Relaxed structures: CsGaPH

In CsGaPH, every P atom was replaced by N, As or Sb. Each began in the structure of CsGaPH, and the atoms and the lattice relaxed within its symmetry.

CsGaNH (P3m1), relaxed in PBEsol (our DFT code):
{"group": "P3m1", "cell": {"a": 3.367, "c": 6.569}, "sites": [["Cs", "1a", 0, 0, 0.9443], ["Ga", "1b", "1/3", "2/3", 0.5027], ["H", "1b", "1/3", "2/3", 0.2517], ["N", "1c", "2/3", "1/3", 0.5947]]}

CsGaNH (P3m1), relaxed in r2SCAN+D4 (VASP):
{"group": "P3m1", "cell": {"a": 3.387, "c": 6.641}, "sites": [["Cs", "1a", 0, 0, 0.9469], ["Ga", "1b", "1/3", "2/3", 0.5016], ["H", "1b", "1/3", "2/3", 0.2542], ["N", "1c", "2/3", "1/3", 0.5907]]}

CsGaAsH (P3m1), relaxed in r2SCAN+D4 (VASP):
{"group": "P3m1", "cell": {"a": 4.127, "c": 6.598}, "sites": [["As", "1c", "2/3", "1/3", 0.5883], ["Cs", "1a", 0, 0, 0.0095], ["Ga", "1b", "1/3", "2/3", 0.4706], ["H", "1b", "1/3", "2/3", 0.225]]}

CsGaSbH (P3m1), relaxed in LDA (VASP):
{"group": "P3m1", "cell": {"a": 4.368, "c": 6.388}, "sites": [["Cs", "1a", 0, 0, 0.0394], ["Ga", "1b", "1/3", "2/3", 0.4576], ["H", "1b", "1/3", "2/3", 0.204], ["Sb", "1c", "2/3", "1/3", 0.5924]]}

CsGaSbH (P3m1), relaxed in r2SCAN+D4 (VASP):
{"group": "P3m1", "cell": {"a": 4.427, "c": 6.634}, "sites": [["Cs", "1a", 0, 0, 0.0348], ["Ga", "1b", "1/3", "2/3", 0.4577], ["H", "1b", "1/3", "2/3", 0.213], ["Sb", "1c", "2/3", "1/3", 0.5878]]}

CsGaAsH (P3m1), held on the lattice of CsGaPH, relaxed in r2SCAN (our DFT code):
{"group": "P3m1", "cell": {"a": 3.999, "c": 6.648}, "sites": [["As", "1c", "2/3", "1/3", 0.5913], ["Cs", "1a", 0, 0, 0.0062], ["Ga", "1b", "1/3", "2/3", 0.4691], ["H", "1b", "1/3", "2/3", 0.2268]]}

CsGaAsH (P3m1), held on the lattice of CsGaPH, relaxed in PBEsol (our DFT code):
{"group": "P3m1", "cell": {"a": 3.98, "c": 6.501}, "sites": [["As", "1c", "2/3", "1/3", 0.5957], ["Cs", "1a", 0, 0, 0.0088], ["Ga", "1b", "1/3", "2/3", 0.469], ["H", "1b", "1/3", "2/3", 0.2199]]}

CsGaAsH (P3m1), held on the lattice of CsGaPH, relaxed in r2SCAN+D4 (VASP):
{"group": "P3m1", "cell": {"a": 3.986, "c": 6.624}, "sites": [["As", "1c", "2/3", "1/3", 0.5917], ["Cs", "1a", 0, 0, 0.0071], ["Ga", "1b", "1/3", "2/3", 0.469], ["H", "1b", "1/3", "2/3", 0.2256]]}
